Relaxed structures from a DFT study of one Au atom on free-standing monolayer 1H-MoS2 with three empty S columns about one ring

They can include metastable forms and reference structures, such as a clean host or a free molecule. Learned potentials proposed many of the starting structures, and made any amorphous part.

A slab (AuMo27S48, net moment 1 μB), relaxed in r2SCAN+rVV10:
76
Lattice="14.2758 8.2421 0 -14.2758 8.2421 0 0 0 17" pbc="T T F"
S 0.038 3.385 6.724
S 3.146 3.583 6.718
S 6.359 3.671 6.72
S -1.575 6.316 6.746
S -4.774 6.38 6.743
S 1.589 6.367 6.719
S 4.779 6.42 6.719
S -8.036 6.45 6.748
S 8.017 6.451 6.744
S -11.42 6.6 6.704
S -3.166 9.139 6.721
S 0.002 9.146 6.72
S -9.653 9.183 6.728
S -6.376 9.155 6.724
S 3.16 9.19 6.722
S 6.366 9.192 6.742
S -4.719 11.925 6.719
S -1.527 11.975 6.72
S 1.499 12.017 6.727
S 4.675 11.982 6.747
S -2.924 14.754 6.725
S -3.11 3.541 6.77
S -6.354 3.672 6.756
S 9.659 9.172 6.77
Mo 0.259 1.717 8.337
Mo -3.039 1.762 8.341
Mo 3.026 1.792 8.281
Mo -4.743 4.55 8.304
Mo -1.541 4.45 8.304
Mo 1.588 4.508 8.272
Mo -7.987 4.614 8.29
Mo 4.762 4.572 8.266
Mo -6.39 7.328 8.283
Mo -3.168 7.293 8.281
Mo 0.007 7.291 8.27
Mo 3.174 7.33 8.266
Mo 6.375 7.344 8.279
Mo -9.682 7.391 8.283
Mo 9.648 7.354 8.302
Mo -12.875 7.465 8.285
Mo -7.974 10.083 8.273
Mo -4.758 10.073 8.268
Mo -1.575 10.08 8.266
Mo 1.559 10.111 8.272
Mo 4.736 10.117 8.281
Mo 7.967 10.08 8.303
Mo -6.31 12.835 8.269
Mo -3.113 12.856 8.274
Mo 3.037 12.937 8.281
Mo -0.034 12.98 8.279
Mo -1.375 15.408 8.337
S 3.157 3.595 9.817
S -6.369 3.68 9.841
S 6.356 3.675 9.817
S -1.567 6.343 9.823
S -4.775 6.402 9.834
S 1.597 6.375 9.814
S 4.769 6.413 9.819
S 7.997 6.433 9.822
S -8.037 6.457 9.823
S -0.001 9.147 9.816
S -9.648 9.189 9.832
S -6.373 9.167 9.823
S -3.164 9.151 9.82
S 3.152 9.182 9.821
S 6.346 9.182 9.832
S -4.723 11.915 9.815
S -1.53 11.961 9.816
S 1.496 12.01 9.829
S 4.666 11.978 9.822
S 0.094 3.471 9.876
S -3.119 3.582 9.86
S -11.425 6.6 9.872
S 9.618 9.159 9.857
S -2.972 14.669 9.875
Au -1.222 0.709 10.296

A slab (AuMo27S48, net moment 1 μB), relaxed in r2SCAN+rVV10:
76
Lattice="14.2758 8.2421 0 -14.2758 8.2421 0 0 0 17" pbc="T T F"
S 0 3.294 6.704
S -3.124 3.532 6.727
S 3.123 3.533 6.727
S -6.357 3.672 6.719
S 6.356 3.672 6.719
S -1.566 6.3 6.746
S 1.564 6.3 6.747
S -7.969 6.436 6.718
S -4.739 6.385 6.722
S 4.738 6.386 6.722
S 7.967 6.436 6.718
S -11.325 6.581 6.725
S 11.319 6.578 6.725
S -9.605 9.175 6.718
S -6.33 9.173 6.719
S -3.135 9.16 6.741
S 3.134 9.161 6.741
S 6.328 9.173 6.719
S 9.604 9.175 6.719
S -4.682 11.961 6.744
S 4.68 11.962 6.744
S -0.001 9.146 6.755
S -1.507 12.022 6.769
S 1.506 12.022 6.769
Mo 0.006 1.602 8.286
Mo -1.557 4.404 8.281
Mo 1.556 4.404 8.282
Mo -4.743 4.538 8.271
Mo 4.742 4.538 8.271
Mo -7.96 4.604 8.268
Mo 7.958 4.603 8.268
Mo -6.344 7.327 8.266
Mo -3.149 7.287 8.28
Mo -0.001 7.261 8.289
Mo 3.148 7.287 8.281
Mo 6.342 7.328 8.266
Mo -9.58 7.363 8.273
Mo 9.577 7.362 8.273
Mo -12.661 7.601 8.338
Mo 12.658 7.595 8.338
Mo -11.217 9.968 8.28
Mo 11.218 9.966 8.28
Mo -7.939 10.081 8.265
Mo -4.731 10.093 8.279
Mo -1.566 10.103 8.302
Mo 1.565 10.103 8.302
Mo 4.729 10.094 8.279
Mo 7.938 10.081 8.265
Mo -3.084 12.923 8.302
Mo 3.082 12.924 8.302
Mo 0 12.974 8.34
S -3.131 3.534 9.829
S 3.13 3.535 9.83
S -1.573 6.295 9.821
S 1.571 6.296 9.821
S -7.958 6.438 9.813
S -4.751 6.382 9.821
S 4.749 6.383 9.821
S 7.956 6.438 9.814
S -3.154 9.148 9.832
S -0.001 9.129 9.84
S 3.153 9.149 9.832
S -9.589 9.18 9.816
S -6.341 9.168 9.818
S 6.339 9.168 9.818
S 9.588 9.179 9.816
S -7.918 11.91 9.815
S 7.917 11.91 9.815
S -4.709 11.954 9.822
S 4.707 11.955 9.822
S 0 3.292 9.872
S -11.222 6.583 9.876
S 11.218 6.58 9.875
S -1.539 11.993 9.857
S 1.538 11.993 9.857
Au -0.001 15.059 10.296

A slab (AuMo27S48, net moment 1 μB), relaxed in r2SCAN+rVV10:
76
Lattice="14.2758 8.2421 0 -14.2758 8.2421 0 0 0 17" pbc="T T F"
S 0.078 3.387 6.758
S -3.125 3.559 6.833
S 3.17 3.611 6.774
S -6.367 3.676 6.829
S -1.569 6.302 6.81
S -4.784 6.38 6.812
S 1.603 6.38 6.781
S 4.795 6.427 6.787
S 8.034 6.45 6.81
S -8.053 6.455 6.826
S -11.442 6.605 6.794
S -6.379 9.15 6.793
S -3.169 9.118 6.786
S 0.004 9.133 6.789
S -9.657 9.191 6.803
S 3.162 9.191 6.794
S 6.359 9.195 6.812
S 9.631 9.169 6.833
S -7.907 11.914 6.789
S -4.723 11.906 6.781
S -1.542 11.933 6.775
S 1.488 12.008 6.803
S 4.659 11.988 6.826
S -2.893 14.724 6.758
Mo 0.36 1.715 8.347
Mo 3.024 1.845 8.35
Mo 1.607 4.527 8.328
Mo 4.781 4.584 8.335
Mo -3.168 7.278 8.347
Mo 0.014 7.281 8.337
Mo 3.186 7.332 8.336
Mo 6.389 7.346 8.347
Mo -7.97 10.085 8.344
Mo -4.757 10.059 8.336
Mo -1.58 10.051 8.335
Mo 1.558 10.101 8.345
Mo -6.298 12.831 8.337
Mo -3.117 12.83 8.328
Mo -1.303 15.315 8.348
Mo -3.092 1.786 8.401
Mo -1.531 4.434 8.362
Mo -7.998 4.618 8.365
Mo -4.748 4.553 8.37
Mo -6.397 7.327 8.355
Mo -9.695 7.402 8.362
Mo 9.671 7.351 8.362
Mo 4.732 10.118 8.355
Mo 7.958 10.077 8.37
Mo -0.084 12.941 8.35
Mo 3.018 12.936 8.362
Mo 1.326 15.712 8.353
S 0.121 3.447 9.922
S -3.119 3.59 9.924
S 3.169 3.628 9.895
S -6.372 3.679 9.911
S 6.368 3.678 9.886
S -1.56 6.321 9.886
S -4.779 6.398 9.903
S 1.607 6.375 9.883
S 4.787 6.42 9.89
S 8.022 6.432 9.886
S -8.048 6.463 9.896
S -11.446 6.607 9.928
S -3.167 9.129 9.89
S -0.001 9.13 9.887
S 9.607 9.148 9.924
S -9.653 9.205 9.902
S -6.373 9.164 9.896
S 3.153 9.178 9.896
S 6.345 9.182 9.903
S -4.718 11.905 9.882
S -1.558 11.925 9.895
S 1.478 11.998 9.903
S 4.655 11.98 9.896
S -2.924 14.656 9.922
Au -1.175 0.679 10.242

A slab (AuMo27S48, net moment 1 μB), relaxed in r2SCAN+rVV10:
76
Lattice="14.2758 8.2421 0 -14.2758 8.2421 0 0 0 17" pbc="T T F"
S -0.001 3.275 6.793
S -3.133 3.527 6.803
S 3.131 3.527 6.803
S -6.365 3.681 6.789
S 6.363 3.681 6.789
S -1.565 6.285 6.826
S 1.563 6.285 6.826
S -7.95 6.442 6.781
S -4.735 6.386 6.794
S 4.733 6.386 6.794
S 7.948 6.442 6.781
S -11.304 6.616 6.756
S 11.302 6.616 6.757
S -0.001 9.133 6.83
S -9.564 9.183 6.774
S -6.313 9.182 6.787
S -3.134 9.153 6.812
S 3.132 9.153 6.812
S 6.311 9.182 6.787
S 9.562 9.183 6.774
S -4.674 11.976 6.81
S -1.52 12 6.834
S 1.519 12 6.834
S 4.672 11.976 6.81
Mo -4.75 4.541 8.345
Mo 4.748 4.542 8.345
Mo -7.964 4.615 8.337
Mo 7.962 4.615 8.337
Mo -6.334 7.336 8.336
Mo 6.332 7.336 8.336
Mo -9.553 7.371 8.327
Mo 9.551 7.372 8.327
Mo -12.612 7.697 8.346
Mo 12.611 7.697 8.345
Mo -11.167 9.94 8.349
Mo 11.165 9.94 8.349
Mo -7.916 10.092 8.335
Mo -4.72 10.103 8.348
Mo 4.718 10.103 8.348
Mo 7.914 10.092 8.335
Mo -0.001 1.535 8.351
Mo -1.564 4.388 8.362
Mo 1.562 4.388 8.362
Mo -0.001 7.25 8.365
Mo -3.148 7.282 8.355
Mo 3.146 7.282 8.355
Mo -1.57 10.097 8.37
Mo 1.568 10.097 8.37
Mo -3.075 12.943 8.362
Mo -0.001 12.916 8.401
Mo 3.073 12.943 8.362
S -0.001 3.269 9.926
S -3.147 3.523 9.902
S 3.145 3.523 9.902
S -6.37 3.677 9.887
S 6.368 3.677 9.887
S -1.574 6.284 9.896
S 1.572 6.284 9.896
S -7.952 6.447 9.883
S -4.751 6.384 9.896
S 4.749 6.384 9.896
S 7.95 6.447 9.883
S -11.232 6.626 9.921
S 11.231 6.626 9.921
S -3.153 9.147 9.903
S -0.001 9.127 9.911
S 3.151 9.147 9.903
S -9.551 9.174 9.895
S -6.324 9.179 9.89
S 6.322 9.179 9.891
S 9.549 9.174 9.895
S -4.695 11.975 9.886
S -1.551 11.99 9.924
S 1.549 11.99 9.924
S 4.693 11.975 9.886
Au 0 15.13 10.244

A slab (AuMo27S48, net moment 1 μB), relaxed in r2SCAN+rVV10:
76
Lattice="14.2758 8.2421 0 -14.2758 8.2421 0 0 0 17" pbc="T T F"
S -0.094 3.377 6.757
S -3.186 3.602 6.773
S 3.108 3.55 6.832
S 6.35 3.667 6.828
S 1.552 6.293 6.808
S -8.051 6.441 6.808
S -4.812 6.418 6.785
S -1.62 6.371 6.779
S 4.766 6.371 6.81
S 8.036 6.446 6.824
S 11.424 6.596 6.792
S -0.022 9.124 6.788
S 3.152 9.109 6.785
S 6.362 9.141 6.792
S -9.648 9.16 6.832
S -6.376 9.186 6.81
S -3.179 9.183 6.792
S 9.64 9.182 6.802
S 1.525 11.925 6.773
S 4.706 11.897 6.779
S 7.89 11.905 6.787
S -4.677 11.979 6.825
S -1.505 12 6.802
S 2.876 14.716 6.757
Mo -0.376 1.705 8.347
Mo -3.04 1.836 8.348
Mo -1.623 4.518 8.326
Mo -4.798 4.575 8.333
Mo -6.406 7.337 8.346
Mo -3.203 7.323 8.334
Mo -0.031 7.272 8.335
Mo 3.151 7.269 8.346
Mo 1.563 10.043 8.333
Mo -1.574 10.092 8.343
Mo 4.74 10.051 8.334
Mo 7.953 10.076 8.343
Mo 3.1 12.821 8.326
Mo 6.281 12.822 8.335
Mo 0.068 12.933 8.349
Mo 1.286 15.308 8.348
Mo 3.076 1.777 8.4
Mo 1.514 4.425 8.361
Mo 4.731 4.545 8.368
Mo 7.981 4.609 8.363
Mo -9.688 7.342 8.361
Mo 6.38 7.319 8.353
Mo 9.678 7.393 8.36
Mo -7.975 10.068 8.368
Mo -4.748 10.109 8.353
Mo -3.035 12.928 8.36
Mo -1.344 15.704 8.351
S -0.138 3.438 9.921
S -3.186 3.619 9.893
S 3.102 3.581 9.922
S 6.356 3.67 9.909
S 1.543 6.312 9.885
S -8.039 6.423 9.885
S -4.803 6.411 9.889
S -1.624 6.367 9.881
S 4.762 6.39 9.901
S 8.031 6.454 9.894
S 11.429 6.599 9.926
S -9.624 9.139 9.922
S -0.016 9.121 9.885
S 3.15 9.12 9.888
S -6.362 9.173 9.902
S -3.17 9.17 9.894
S 6.356 9.156 9.894
S 9.636 9.196 9.901
S 1.54 11.917 9.893
S 4.701 11.896 9.881
S 7.891 11.911 9.885
S -4.672 11.971 9.894
S -1.495 11.989 9.901
S 2.906 14.647 9.921
Au 1.16 0.671 10.243
